Relaxed structures from a DFT study of the Al adatom on fcc Al(110)

They can include metastable forms and reference structures, such as a clean host or a free molecule. Learned potentials proposed many of the starting structures, and made any amorphous part.

The clean face (Al7), relaxed in r2SCAN with the first 3 atoms held:
7
Lattice="2.8248 0 0 0 3.9949 0 0 0 23" pbc="T T F"
Al 0 0 6.5
Al 1.412 1.997 7.912
Al 0 0 9.325
Al 1.412 1.997 10.749
Al 0 0 12.143
Al 1.412 1.997 13.616
Al 0 0 14.9

A slab (Al84), relaxed in r2SCAN with the first 36 atoms held:
84
Lattice="8.4744 -7.9898 0 8.4744 7.9898 0 0 0 23" pbc="T T F"
Al 5.65 -3.995 6.5
Al 8.474 -3.995 6.5
Al 11.299 -3.995 6.5
Al 0 0 6.5
Al 2.825 0 6.5
Al 5.65 0 6.5
Al 8.474 0 6.5
Al 11.299 0 6.5
Al 14.124 0 6.5
Al 5.65 3.995 6.5
Al 8.474 3.995 6.5
Al 11.299 3.995 6.5
Al 7.062 -5.992 7.912
Al 9.887 -5.992 7.912
Al 4.237 -1.997 7.912
Al 7.062 -1.997 7.912
Al 9.887 -1.997 7.912
Al 12.712 -1.997 7.912
Al 4.237 1.997 7.912
Al 7.062 1.997 7.912
Al 9.887 1.997 7.912
Al 12.712 1.997 7.912
Al 7.062 5.992 7.912
Al 9.887 5.992 7.912
Al 5.65 -3.995 9.325
Al 8.474 -3.995 9.325
Al 11.299 -3.995 9.325
Al 0 0 9.325
Al 2.825 0 9.325
Al 5.65 0 9.325
Al 8.474 0 9.325
Al 11.299 0 9.325
Al 14.124 0 9.325
Al 5.65 3.995 9.325
Al 8.474 3.995 9.325
Al 11.299 3.995 9.325
Al 7.062 -5.992 10.758
Al 9.887 -5.992 10.758
Al 4.237 -1.997 10.758
Al 7.062 -1.997 10.758
Al 9.887 -1.997 10.758
Al 12.712 -1.997 10.758
Al 4.237 1.997 10.758
Al 7.062 1.997 10.758
Al 9.887 1.997 10.758
Al 12.712 1.997 10.758
Al 7.062 5.992 10.758
Al 9.887 5.992 10.758
Al 5.65 -3.995 12.157
Al 8.474 -3.995 12.157
Al 11.299 -3.995 12.157
Al 0 0 12.157
Al 2.825 0 12.157
Al 5.65 0 12.157
Al 8.474 0 12.157
Al 11.299 0 12.157
Al 14.124 0 12.157
Al 5.65 3.995 12.157
Al 8.474 3.995 12.157
Al 11.299 3.995 12.157
Al 7.062 -5.992 13.639
Al 9.887 -5.992 13.639
Al 4.237 -1.997 13.639
Al 7.062 -1.997 13.639
Al 9.887 -1.997 13.639
Al 12.712 -1.997 13.639
Al 4.237 1.997 13.639
Al 7.062 1.997 13.639
Al 9.887 1.997 13.639
Al 12.712 1.997 13.639
Al 7.062 5.992 13.639
Al 9.887 5.992 13.639
Al 5.65 -3.995 14.93
Al 8.474 -3.995 14.93
Al 11.299 -3.995 14.93
Al 0 0 14.93
Al 2.825 0 14.93
Al 5.65 0 14.93
Al 8.474 0 14.93
Al 11.299 0 14.93
Al 14.124 0 14.93
Al 5.65 3.995 14.93
Al 8.474 3.995 14.93
Al 11.299 3.995 14.93

A slab (Al85), relaxed in r2SCAN with the first 36 atoms held:
85
Lattice="8.4744 -7.9898 0 8.4744 7.9898 0 0 0 23" pbc="T T F"
Al 5.65 -3.995 6.5
Al 8.474 -3.995 6.5
Al 11.299 -3.995 6.5
Al 0 0 6.5
Al 2.825 0 6.5
Al 5.65 0 6.5
Al 8.474 0 6.5
Al 11.299 0 6.5
Al 14.124 0 6.5
Al 5.65 3.995 6.5
Al 8.474 3.995 6.5
Al 11.299 3.995 6.5
Al 7.062 -5.992 7.912
Al 9.887 -5.992 7.912
Al 4.237 -1.997 7.912
Al 7.062 -1.997 7.912
Al 9.887 -1.997 7.912
Al 12.712 -1.997 7.912
Al 4.237 1.997 7.912
Al 7.062 1.997 7.912
Al 9.887 1.997 7.912
Al 12.712 1.997 7.912
Al 7.062 5.992 7.912
Al 9.887 5.992 7.912
Al 5.65 -3.995 9.325
Al 8.474 -3.995 9.325
Al 11.299 -3.995 9.325
Al 0 0 9.325
Al 2.825 0 9.325
Al 5.65 0 9.325
Al 8.474 0 9.325
Al 11.299 0 9.325
Al 14.124 0 9.325
Al 5.65 3.995 9.325
Al 8.474 3.995 9.325
Al 11.299 3.995 9.325
Al 7.058 -5.992 10.732
Al 9.887 -5.992 10.729
Al 4.241 1.997 10.732
Al 4.232 -1.991 10.756
Al 7.067 -2.004 10.756
Al 9.887 -2.015 10.778
Al 12.707 -2.003 10.756
Al 7.077 1.997 10.76
Al 9.887 1.997 10.768
Al 12.696 1.997 10.76
Al 7.067 5.998 10.756
Al 9.887 6.01 10.778
Al 5.629 -3.98 12.146
Al 5.67 -0.015 12.146
Al 14.104 -0.015 12.146
Al 5.67 4.01 12.146
Al 8.466 -7.977 12.174
Al 8.466 -4.007 12.173
Al 11.308 -4.007 12.173
Al 2.833 0.013 12.173
Al 8.491 -0.036 12.164
Al 11.283 -0.035 12.164
Al 8.491 4.03 12.164
Al 11.283 4.03 12.164
Al 9.887 -5.991 13.543
Al 7.003 -5.992 13.56
Al 4.297 1.997 13.56
Al 7.1 1.997 13.612
Al 12.674 1.997 13.612
Al 9.887 -2.103 13.75
Al 4.233 -1.968 13.663
Al 7.066 -2.028 13.664
Al 12.707 -2.028 13.664
Al 9.887 1.997 13.652
Al 7.067 6.022 13.664
Al 9.887 6.097 13.75
Al 5.612 -4.016 14.911
Al 5.686 0.021 14.912
Al 8.483 -0.023 14.927
Al 11.291 -0.023 14.927
Al 14.088 0.021 14.912
Al 5.687 3.974 14.912
Al 8.483 4.017 14.927
Al 11.291 4.017 14.927
Al 8.413 -7.882 15.02
Al 8.413 -4.102 15.021
Al 11.362 -4.103 15.02
Al 2.887 0.108 15.019
Al 9.888 -5.993 16.289

A slab (Al85), relaxed in r2SCAN with the first 36 atoms held:
85
Lattice="8.4744 -7.9898 0 8.4744 7.9898 0 0 0 23" pbc="T T F"
Al 5.65 -3.995 6.5
Al 8.474 -3.995 6.5
Al 11.299 -3.995 6.5
Al 0 0 6.5
Al 2.825 0 6.5
Al 5.65 0 6.5
Al 8.474 0 6.5
Al 11.299 0 6.5
Al 14.124 0 6.5
Al 5.65 3.995 6.5
Al 8.474 3.995 6.5
Al 11.299 3.995 6.5
Al 7.062 -5.992 7.912
Al 9.887 -5.992 7.912
Al 4.237 -1.997 7.912
Al 7.062 -1.997 7.912
Al 9.887 -1.997 7.912
Al 12.712 -1.997 7.912
Al 4.237 1.997 7.912
Al 7.062 1.997 7.912
Al 9.887 1.997 7.912
Al 12.712 1.997 7.912
Al 7.062 5.992 7.912
Al 9.887 5.992 7.912
Al 5.65 -3.995 9.325
Al 8.474 -3.995 9.325
Al 11.299 -3.995 9.325
Al 0 0 9.325
Al 2.825 0 9.325
Al 5.65 0 9.325
Al 8.474 0 9.325
Al 11.299 0 9.325
Al 14.124 0 9.325
Al 5.65 3.995 9.325
Al 8.474 3.995 9.325
Al 11.299 3.995 9.325
Al 7.05 -5.987 10.746
Al 9.88 -5.996 10.705
Al 4.244 1.993 10.705
Al 7.074 2.002 10.745
Al 4.243 -1.984 10.761
Al 7.068 -1.999 10.757
Al 9.885 -2.006 10.769
Al 12.713 -2.006 10.769
Al 9.889 2.002 10.765
Al 12.71 2.002 10.765
Al 7.056 5.99 10.757
Al 9.882 6.006 10.761
Al 11.299 -4.005 12.132
Al 8.463 -3.995 12.185
Al 5.631 -3.946 12.167
Al 2.825 -0.002 12.168
Al 5.673 -0.005 12.169
Al 8.496 -0.024 12.152
Al 11.3 -0.034 12.155
Al 14.102 -0.024 12.152
Al 16.925 -0.005 12.169
Al 5.661 3.995 12.185
Al 8.493 4.044 12.166
Al 11.299 4.026 12.156
Al 9.896 -6.033 13.501
Al 4.228 1.957 13.501
Al 7.002 -5.979 13.577
Al 7.121 2.01 13.577
Al 9.905 2.011 13.638
Al 12.694 2.011 13.638
Al 9.873 -2.057 13.695
Al 12.725 -2.058 13.696
Al 7.074 -1.998 13.697
Al 4.238 -1.877 13.704
Al 7.05 5.99 13.697
Al 9.886 6.112 13.704
Al 11.298 -4.062 14.901
Al 5.623 -3.967 14.924
Al 8.493 0.014 14.908
Al 11.299 -0.022 14.911
Al 14.105 0.013 14.908
Al 8.501 4.022 14.924
Al 11.299 4.059 14.905
Al 8.416 -7.884 14.995
Al 8.454 -4.084 15.038
Al 5.707 0.107 14.996
Al 5.669 3.904 15.037
Al 9.941 -6.026 16.218
Al 4.177 1.964 16.218

The clean face (Al10), relaxed in r2SCAN with the first 6 atoms held:
10
Lattice="2.8248 0 0 0 3.9949 0 0 0 28" pbc="T T F"
Al 1.412 1.997 6.5
Al 0 0 7.912
Al 1.412 1.997 9.325
Al 0 0 10.737
Al 1.412 1.997 12.15
Al 0 0 13.562
Al 1.412 1.997 14.99
Al 0 0 16.362
Al 1.412 1.997 17.816
Al 0 0 19.131

A slab (Al160), relaxed in r2SCAN with the first 96 atoms held:
160
Lattice="11.2992 -7.9898 0 11.2992 7.9898 0 0 0 28" pbc="T T F"
Al 9.887 -5.992 6.5
Al 12.712 -5.992 6.5
Al 4.237 -1.997 6.5
Al 7.062 -1.997 6.5
Al 9.887 -1.997 6.5
Al 12.712 -1.997 6.5
Al 15.536 -1.997 6.5
Al 18.361 -1.997 6.5
Al 4.237 1.997 6.5
Al 7.062 1.997 6.5
Al 9.887 1.997 6.5
Al 12.712 1.997 6.5
Al 15.536 1.997 6.5
Al 18.361 1.997 6.5
Al 9.887 5.992 6.5
Al 12.712 5.992 6.5
Al 5.65 -3.995 7.912
Al 8.474 -3.995 7.912
Al 11.299 -3.995 7.912
Al 14.124 -3.995 7.912
Al 0 0 7.912
Al 2.825 0 7.912
Al 5.65 0 7.912
Al 8.474 0 7.912
Al 11.299 0 7.912
Al 14.124 0 7.912
Al 16.949 0 7.912
Al 19.774 0 7.912
Al 5.65 3.995 7.912
Al 8.474 3.995 7.912
Al 11.299 3.995 7.912
Al 14.124 3.995 7.912
Al 9.887 -5.992 9.325
Al 12.712 -5.992 9.325
Al 4.237 -1.997 9.325
Al 7.062 -1.997 9.325
Al 9.887 -1.997 9.325
Al 12.712 -1.997 9.325
Al 15.536 -1.997 9.325
Al 18.361 -1.997 9.325
Al 4.237 1.997 9.325
Al 7.062 1.997 9.325
Al 9.887 1.997 9.325
Al 12.712 1.997 9.325
Al 15.536 1.997 9.325
Al 18.361 1.997 9.325
Al 9.887 5.992 9.325
Al 12.712 5.992 9.325
Al 5.65 -3.995 10.737
Al 8.474 -3.995 10.737
Al 11.299 -3.995 10.737
Al 14.124 -3.995 10.737
Al 0 0 10.737
Al 2.825 0 10.737
Al 5.65 0 10.737
Al 8.474 0 10.737
Al 11.299 0 10.737
Al 14.124 0 10.737
Al 16.949 0 10.737
Al 19.774 0 10.737
Al 5.65 3.995 10.737
Al 8.474 3.995 10.737
Al 11.299 3.995 10.737
Al 14.124 3.995 10.737
Al 9.887 -5.992 12.15
Al 12.712 -5.992 12.15
Al 4.237 -1.997 12.15
Al 7.062 -1.997 12.15
Al 9.887 -1.997 12.15
Al 12.712 -1.997 12.15
Al 15.536 -1.997 12.15
Al 18.361 -1.997 12.15
Al 4.237 1.997 12.15
Al 7.062 1.997 12.15
Al 9.887 1.997 12.15
Al 12.712 1.997 12.15
Al 15.536 1.997 12.15
Al 18.361 1.997 12.15
Al 9.887 5.992 12.15
Al 12.712 5.992 12.15
Al 5.65 -3.995 13.562
Al 8.474 -3.995 13.562
Al 11.299 -3.995 13.562
Al 14.124 -3.995 13.562
Al 0 0 13.562
Al 2.825 0 13.562
Al 5.65 0 13.562
Al 8.474 0 13.562
Al 11.299 0 13.562
Al 14.124 0 13.562
Al 16.949 0 13.562
Al 19.774 0 13.562
Al 5.65 3.995 13.562
Al 8.474 3.995 13.562
Al 11.299 3.995 13.562
Al 14.124 3.995 13.562
Al 9.887 -5.992 15
Al 12.712 -5.992 15
Al 4.237 -1.997 15
Al 7.062 -1.997 15
Al 9.887 -1.997 15
Al 12.712 -1.997 15
Al 15.536 -1.997 15
Al 18.361 -1.997 15
Al 4.237 1.997 15
Al 7.062 1.997 15
Al 9.887 1.997 15
Al 12.712 1.997 15
Al 15.536 1.997 15
Al 18.361 1.997 15
Al 9.887 5.992 15
Al 12.712 5.992 15
Al 5.65 -3.995 16.36
Al 8.474 -3.995 16.36
Al 11.299 -3.995 16.36
Al 14.124 -3.995 16.36
Al 0 0 16.36
Al 2.825 0 16.36
Al 5.65 0 16.36
Al 8.474 0 16.36
Al 11.299 0 16.36
Al 14.124 0 16.36
Al 16.949 0 16.36
Al 19.774 0 16.36
Al 5.65 3.995 16.36
Al 8.474 3.995 16.36
Al 11.299 3.995 16.36
Al 14.124 3.995 16.36
Al 9.887 -5.992 17.818
Al 12.712 -5.992 17.818
Al 4.237 -1.997 17.818
Al 7.062 -1.997 17.818
Al 9.887 -1.997 17.818
Al 12.712 -1.997 17.818
Al 15.536 -1.997 17.818
Al 18.361 -1.997 17.818
Al 4.237 1.997 17.818
Al 7.062 1.997 17.818
Al 9.887 1.997 17.818
Al 12.712 1.997 17.818
Al 15.536 1.997 17.818
Al 18.361 1.997 17.818
Al 9.887 5.992 17.818
Al 12.712 5.992 17.818
Al 5.65 -3.995 19.125
Al 8.474 -3.995 19.125
Al 11.299 -3.995 19.125
Al 14.124 -3.995 19.125
Al 0 0 19.125
Al 2.825 0 19.125
Al 5.65 0 19.125
Al 8.474 0 19.125
Al 11.299 0 19.125
Al 14.124 0 19.125
Al 16.949 0 19.125
Al 19.774 0 19.125
Al 5.65 3.995 19.125
Al 8.474 3.995 19.125
Al 11.299 3.995 19.125
Al 14.124 3.995 19.125

A slab (Al161), relaxed in r2SCAN with the first 96 atoms held:
161
Lattice="11.2992 -7.9898 0 11.2992 7.9898 0 0 0 28" pbc="T T F"
Al 9.887 -5.992 6.5
Al 12.712 -5.992 6.5
Al 4.237 -1.997 6.5
Al 7.062 -1.997 6.5
Al 9.887 -1.997 6.5
Al 12.712 -1.997 6.5
Al 15.536 -1.997 6.5
Al 18.361 -1.997 6.5
Al 4.237 1.997 6.5
Al 7.062 1.997 6.5
Al 9.887 1.997 6.5
Al 12.712 1.997 6.5
Al 15.536 1.997 6.5
Al 18.361 1.997 6.5
Al 9.887 5.992 6.5
Al 12.712 5.992 6.5
Al 5.65 -3.995 7.912
Al 8.474 -3.995 7.912
Al 11.299 -3.995 7.912
Al 14.124 -3.995 7.912
Al 0 0 7.912
Al 2.825 0 7.912
Al 5.65 0 7.912
Al 8.474 0 7.912
Al 11.299 0 7.912
Al 14.124 0 7.912
Al 16.949 0 7.912
Al 19.774 0 7.912
Al 5.65 3.995 7.912
Al 8.474 3.995 7.912
Al 11.299 3.995 7.912
Al 14.124 3.995 7.912
Al 9.887 -5.992 9.325
Al 12.712 -5.992 9.325
Al 4.237 -1.997 9.325
Al 7.062 -1.997 9.325
Al 9.887 -1.997 9.325
Al 12.712 -1.997 9.325
Al 15.536 -1.997 9.325
Al 18.361 -1.997 9.325
Al 4.237 1.997 9.325
Al 7.062 1.997 9.325
Al 9.887 1.997 9.325
Al 12.712 1.997 9.325
Al 15.536 1.997 9.325
Al 18.361 1.997 9.325
Al 9.887 5.992 9.325
Al 12.712 5.992 9.325
Al 5.65 -3.995 10.737
Al 8.474 -3.995 10.737
Al 11.299 -3.995 10.737
Al 14.124 -3.995 10.737
Al 0 0 10.737
Al 2.825 0 10.737
Al 5.65 0 10.737
Al 8.474 0 10.737
Al 11.299 0 10.737
Al 14.124 0 10.737
Al 16.949 0 10.737
Al 19.774 0 10.737
Al 5.65 3.995 10.737
Al 8.474 3.995 10.737
Al 11.299 3.995 10.737
Al 14.124 3.995 10.737
Al 9.887 -5.992 12.15
Al 12.712 -5.992 12.15
Al 4.237 -1.997 12.15
Al 7.062 -1.997 12.15
Al 9.887 -1.997 12.15
Al 12.712 -1.997 12.15
Al 15.536 -1.997 12.15
Al 18.361 -1.997 12.15
Al 4.237 1.997 12.15
Al 7.062 1.997 12.15
Al 9.887 1.997 12.15
Al 12.712 1.997 12.15
Al 15.536 1.997 12.15
Al 18.361 1.997 12.15
Al 9.887 5.992 12.15
Al 12.712 5.992 12.15
Al 5.65 -3.995 13.562
Al 8.474 -3.995 13.562
Al 11.299 -3.995 13.562
Al 14.124 -3.995 13.562
Al 0 0 13.562
Al 2.825 0 13.562
Al 5.65 0 13.562
Al 8.474 0 13.562
Al 11.299 0 13.562
Al 14.124 0 13.562
Al 16.949 0 13.562
Al 19.774 0 13.562
Al 5.65 3.995 13.562
Al 8.474 3.995 13.562
Al 11.299 3.995 13.562
Al 14.124 3.995 13.562
Al 9.877 -5.992 14.974
Al 12.712 -5.992 14.967
Al 4.233 -1.997 14.998
Al 7.062 -1.997 14.997
Al 9.891 -1.998 14.998
Al 12.711 -2.01 15.021
Al 15.532 -1.998 14.998
Al 18.361 -1.997 14.997
Al 4.247 1.997 14.974
Al 7.079 1.997 14.989
Al 9.903 1.997 15.005
Al 12.712 1.997 15.013
Al 15.52 1.997 15.005
Al 18.345 1.997 14.989
Al 9.891 5.992 14.998
Al 12.712 6.005 15.021
Al 8.457 -3.99 16.346
Al 5.667 -0.004 16.346
Al 19.756 -0.004 16.345
Al 5.667 3.999 16.346
Al 11.285 -3.997 16.372
Al 14.138 -3.996 16.372
Al 2.839 0.002 16.372
Al 8.494 -0.007 16.359
Al 11.313 -0.021 16.376
Al 14.111 -0.021 16.376
Al 16.93 -0.007 16.359
Al 22.585 0.002 16.372
Al 8.493 4.002 16.359
Al 11.313 4.016 16.376
Al 14.11 4.016 16.376
Al 16.93 4.002 16.359
Al 9.817 -5.992 17.749
Al 12.712 -5.993 17.708
Al 4.307 1.998 17.75
Al 4.236 -1.977 17.837
Al 7.062 -1.997 17.807
Al 9.887 -2.018 17.837
Al 15.535 -2.018 17.837
Al 18.361 -1.997 17.807
Al 7.105 1.997 17.79
Al 9.906 1.997 17.824
Al 12.712 1.997 17.835
Al 15.517 1.997 17.824
Al 18.318 1.998 17.79
Al 9.888 6.012 17.837
Al 12.711 -2.089 17.92
Al 12.711 6.084 17.921
Al 8.429 -4.014 19.11
Al 5.695 0.019 19.11
Al 8.49 -0.003 19.125
Al 11.307 -0.016 19.131
Al 14.116 -0.016 19.131
Al 16.933 -0.003 19.125
Al 19.728 0.019 19.11
Al 5.695 3.976 19.11
Al 8.49 3.998 19.125
Al 11.307 4.011 19.131
Al 14.116 4.011 19.131
Al 16.933 3.998 19.125
Al 11.221 -7.893 19.188
Al 11.221 -4.092 19.188
Al 14.201 -4.091 19.189
Al 2.902 0.096 19.189
Al 12.711 -5.993 20.419

A slab (Al161), relaxed in r2SCAN with the first 96 atoms held:
161
Lattice="11.2992 -7.9898 0 11.2992 7.9898 0 0 0 28" pbc="T T F"
Al 9.887 -5.992 6.5
Al 12.712 -5.992 6.5
Al 4.237 -1.997 6.5
Al 7.062 -1.997 6.5
Al 9.887 -1.997 6.5
Al 12.712 -1.997 6.5
Al 15.536 -1.997 6.5
Al 18.361 -1.997 6.5
Al 4.237 1.997 6.5
Al 7.062 1.997 6.5
Al 9.887 1.997 6.5
Al 12.712 1.997 6.5
Al 15.536 1.997 6.5
Al 18.361 1.997 6.5
Al 9.887 5.992 6.5
Al 12.712 5.992 6.5
Al 5.65 -3.995 7.912
Al 8.474 -3.995 7.912
Al 11.299 -3.995 7.912
Al 14.124 -3.995 7.912
Al 0 0 7.912
Al 2.825 0 7.912
Al 5.65 0 7.912
Al 8.474 0 7.912
Al 11.299 0 7.912
Al 14.124 0 7.912
Al 16.949 0 7.912
Al 19.774 0 7.912
Al 5.65 3.995 7.912
Al 8.474 3.995 7.912
Al 11.299 3.995 7.912
Al 14.124 3.995 7.912
Al 9.887 -5.992 9.325
Al 12.712 -5.992 9.325
Al 4.237 -1.997 9.325
Al 7.062 -1.997 9.325
Al 9.887 -1.997 9.325
Al 12.712 -1.997 9.325
Al 15.536 -1.997 9.325
Al 18.361 -1.997 9.325
Al 4.237 1.997 9.325
Al 7.062 1.997 9.325
Al 9.887 1.997 9.325
Al 12.712 1.997 9.325
Al 15.536 1.997 9.325
Al 18.361 1.997 9.325
Al 9.887 5.992 9.325
Al 12.712 5.992 9.325
Al 5.65 -3.995 10.737
Al 8.474 -3.995 10.737
Al 11.299 -3.995 10.737
Al 14.124 -3.995 10.737
Al 0 0 10.737
Al 2.825 0 10.737
Al 5.65 0 10.737
Al 8.474 0 10.737
Al 11.299 0 10.737
Al 14.124 0 10.737
Al 16.949 0 10.737
Al 19.774 0 10.737
Al 5.65 3.995 10.737
Al 8.474 3.995 10.737
Al 11.299 3.995 10.737
Al 14.124 3.995 10.737
Al 9.887 -5.992 12.15
Al 12.712 -5.992 12.15
Al 4.237 -1.997 12.15
Al 7.062 -1.997 12.15
Al 9.887 -1.997 12.15
Al 12.712 -1.997 12.15
Al 15.536 -1.997 12.15
Al 18.361 -1.997 12.15
Al 4.237 1.997 12.15
Al 7.062 1.997 12.15
Al 9.887 1.997 12.15
Al 12.712 1.997 12.15
Al 15.536 1.997 12.15
Al 18.361 1.997 12.15
Al 9.887 5.992 12.15
Al 12.712 5.992 12.15
Al 5.65 -3.995 13.562
Al 8.474 -3.995 13.562
Al 11.299 -3.995 13.562
Al 14.124 -3.995 13.562
Al 0 0 13.562
Al 2.825 0 13.562
Al 5.65 0 13.562
Al 8.474 0 13.562
Al 11.299 0 13.562
Al 14.124 0 13.562
Al 16.949 0 13.562
Al 19.774 0 13.562
Al 5.65 3.995 13.562
Al 8.474 3.995 13.562
Al 11.299 3.995 13.562
Al 14.124 3.995 13.562
Al 9.887 -6.005 15.021
Al 12.707 -5.993 14.998
Al 4.254 -1.998 14.989
Al 7.078 -1.997 15.005
Al 9.887 -1.997 15.013
Al 12.695 -1.997 15.005
Al 15.52 -1.997 14.989
Al 18.352 -1.997 14.974
Al 4.237 1.997 14.997
Al 7.066 1.998 14.998
Al 9.887 2.01 15.021
Al 12.707 1.998 14.998
Al 15.536 1.997 14.997
Al 18.366 1.997 14.998
Al 9.887 5.992 14.967
Al 12.721 5.992 14.974
Al 16.931 -3.999 16.346
Al 2.842 0.004 16.346
Al 16.931 0.004 16.346
Al 14.142 3.991 16.346
Al 5.668 -4.002 16.359
Al 8.488 -4.016 16.376
Al 11.286 -4.016 16.376
Al 14.105 -4.002 16.359
Al 0.014 -0.002 16.372
Al 5.668 0.007 16.359
Al 8.488 0.021 16.376
Al 11.286 0.021 16.376
Al 14.105 0.007 16.359
Al 19.76 -0.002 16.372
Al 8.46 3.997 16.372
Al 11.313 3.997 16.372
Al 9.887 5.992 17.708
Al 12.711 -6.012 17.837
Al 4.28 -1.997 17.791
Al 7.081 -1.997 17.824
Al 9.887 -1.997 17.834
Al 12.692 -1.997 17.824
Al 15.493 -1.997 17.791
Al 18.291 -1.997 17.75
Al 4.237 1.998 17.807
Al 7.063 2.018 17.837
Al 12.711 2.018 17.837
Al 15.536 1.997 17.807
Al 18.362 1.977 17.837
Al 12.781 5.992 17.751
Al 9.887 -6.084 17.92
Al 9.887 2.089 17.92
Al 5.666 -3.998 19.125
Al 8.483 -4.011 19.131
Al 11.291 -4.011 19.131
Al 14.108 -3.998 19.125
Al 16.903 -3.977 19.11
Al 2.87 -0.018 19.11
Al 5.665 0.003 19.125
Al 8.482 0.016 19.131
Al 11.291 0.016 19.131
Al 14.108 0.003 19.125
Al 16.903 -0.018 19.11
Al 14.17 4.013 19.11
Al 19.696 -0.096 19.188
Al 8.396 4.09 19.188
Al 11.377 4.09 19.188
Al 11.377 7.894 19.188
Al 9.887 5.992 20.419

A slab (Al161), relaxed in r2SCAN with the first 96 atoms held:
161
Lattice="11.2992 -7.9898 0 11.2992 7.9898 0 0 0 28" pbc="T T F"
Al 9.887 -5.992 6.5
Al 12.712 -5.992 6.5
Al 4.237 -1.997 6.5
Al 7.062 -1.997 6.5
Al 9.887 -1.997 6.5
Al 12.712 -1.997 6.5
Al 15.536 -1.997 6.5
Al 18.361 -1.997 6.5
Al 4.237 1.997 6.5
Al 7.062 1.997 6.5
Al 9.887 1.997 6.5
Al 12.712 1.997 6.5
Al 15.536 1.997 6.5
Al 18.361 1.997 6.5
Al 9.887 5.992 6.5
Al 12.712 5.992 6.5
Al 5.65 -3.995 7.912
Al 8.474 -3.995 7.912
Al 11.299 -3.995 7.912
Al 14.124 -3.995 7.912
Al 0 0 7.912
Al 2.825 0 7.912
Al 5.65 0 7.912
Al 8.474 0 7.912
Al 11.299 0 7.912
Al 14.124 0 7.912
Al 16.949 0 7.912
Al 19.774 0 7.912
Al 5.65 3.995 7.912
Al 8.474 3.995 7.912
Al 11.299 3.995 7.912
Al 14.124 3.995 7.912
Al 9.887 -5.992 9.325
Al 12.712 -5.992 9.325
Al 4.237 -1.997 9.325
Al 7.062 -1.997 9.325
Al 9.887 -1.997 9.325
Al 12.712 -1.997 9.325
Al 15.536 -1.997 9.325
Al 18.361 -1.997 9.325
Al 4.237 1.997 9.325
Al 7.062 1.997 9.325
Al 9.887 1.997 9.325
Al 12.712 1.997 9.325
Al 15.536 1.997 9.325
Al 18.361 1.997 9.325
Al 9.887 5.992 9.325
Al 12.712 5.992 9.325
Al 5.65 -3.995 10.737
Al 8.474 -3.995 10.737
Al 11.299 -3.995 10.737
Al 14.124 -3.995 10.737
Al 0 0 10.737
Al 2.825 0 10.737
Al 5.65 0 10.737
Al 8.474 0 10.737
Al 11.299 0 10.737
Al 14.124 0 10.737
Al 16.949 0 10.737
Al 19.774 0 10.737
Al 5.65 3.995 10.737
Al 8.474 3.995 10.737
Al 11.299 3.995 10.737
Al 14.124 3.995 10.737
Al 9.887 -5.992 12.15
Al 12.712 -5.992 12.15
Al 4.237 -1.997 12.15
Al 7.062 -1.997 12.15
Al 9.887 -1.997 12.15
Al 12.712 -1.997 12.15
Al 15.536 -1.997 12.15
Al 18.361 -1.997 12.15
Al 4.237 1.997 12.15
Al 7.062 1.997 12.15
Al 9.887 1.997 12.15
Al 12.712 1.997 12.15
Al 15.536 1.997 12.15
Al 18.361 1.997 12.15
Al 9.887 5.992 12.15
Al 12.712 5.992 12.15
Al 5.65 -3.995 13.562
Al 8.474 -3.995 13.562
Al 11.299 -3.995 13.562
Al 14.124 -3.995 13.562
Al 0 0 13.562
Al 2.825 0 13.562
Al 5.65 0 13.562
Al 8.474 0 13.562
Al 11.299 0 13.562
Al 14.124 0 13.562
Al 16.949 0 13.562
Al 19.774 0 13.562
Al 5.65 3.995 13.562
Al 8.474 3.995 13.562
Al 11.299 3.995 13.562
Al 14.124 3.995 13.562
Al 12.697 -5.995 14.943
Al 4.252 1.995 14.943
Al 9.871 -5.993 14.979
Al 4.24 -1.989 15.004
Al 7.067 -1.995 14.996
Al 9.894 -2.002 15.005
Al 12.709 -2.006 15.011
Al 15.539 -2.006 15.01
Al 18.355 -2.002 15.005
Al 7.078 1.997 14.979
Al 9.906 2.001 14.999
Al 12.716 1.999 15.012
Al 15.533 2 15.012
Al 18.342 2.001 14.999
Al 9.882 5.995 14.996
Al 12.709 6.001 15.004
Al 14.124 -3.992 16.329
Al 5.627 -3.967 16.378
Al 8.452 -3.98 16.355
Al 11.286 -4.007 16.372
Al 2.825 -0.011 16.378
Al 5.675 0 16.363
Al 8.507 -0.01 16.352
Al 11.316 -0.013 16.37
Al 14.124 -0.021 16.374
Al 16.933 -0.014 16.37
Al 19.741 -0.01 16.352
Al 22.573 0 16.363
Al 5.663 3.983 16.372
Al 8.496 4.01 16.355
Al 11.322 4.023 16.378
Al 14.124 4.013 16.363
Al 12.705 -6.03 17.68
Al 4.244 1.96 17.68
Al 9.822 -5.988 17.759
Al 7.057 -1.974 17.832
Al 7.127 2.002 17.759
Al 9.924 2.003 17.811
Al 12.725 2.004 17.837
Al 15.523 2.004 17.837
Al 18.324 2.003 17.811
Al 9.892 6.016 17.833
Al 9.896 -2.028 17.858
Al 12.694 -2.049 17.873
Al 15.553 -2.049 17.872
Al 18.352 -2.029 17.859
Al 4.231 -1.886 17.884
Al 12.718 6.104 17.884
Al 5.627 -3.964 19.122
Al 8.431 -4 19.124
Al 14.124 -4.045 19.081
Al 8.509 0.016 19.116
Al 11.31 -0.005 19.131
Al 14.124 -0.015 19.124
Al 16.938 -0.004 19.131
Al 19.738 0.016 19.116
Al 8.518 3.99 19.124
Al 11.322 4.025 19.122
Al 14.124 4.044 19.113
Al 11.221 -7.887 19.182
Al 11.257 -4.109 19.203
Al 5.728 0.102 19.181
Al 5.69 3.879 19.204
Al 12.765 -6.025 20.383
Al 4.182 1.962 20.382
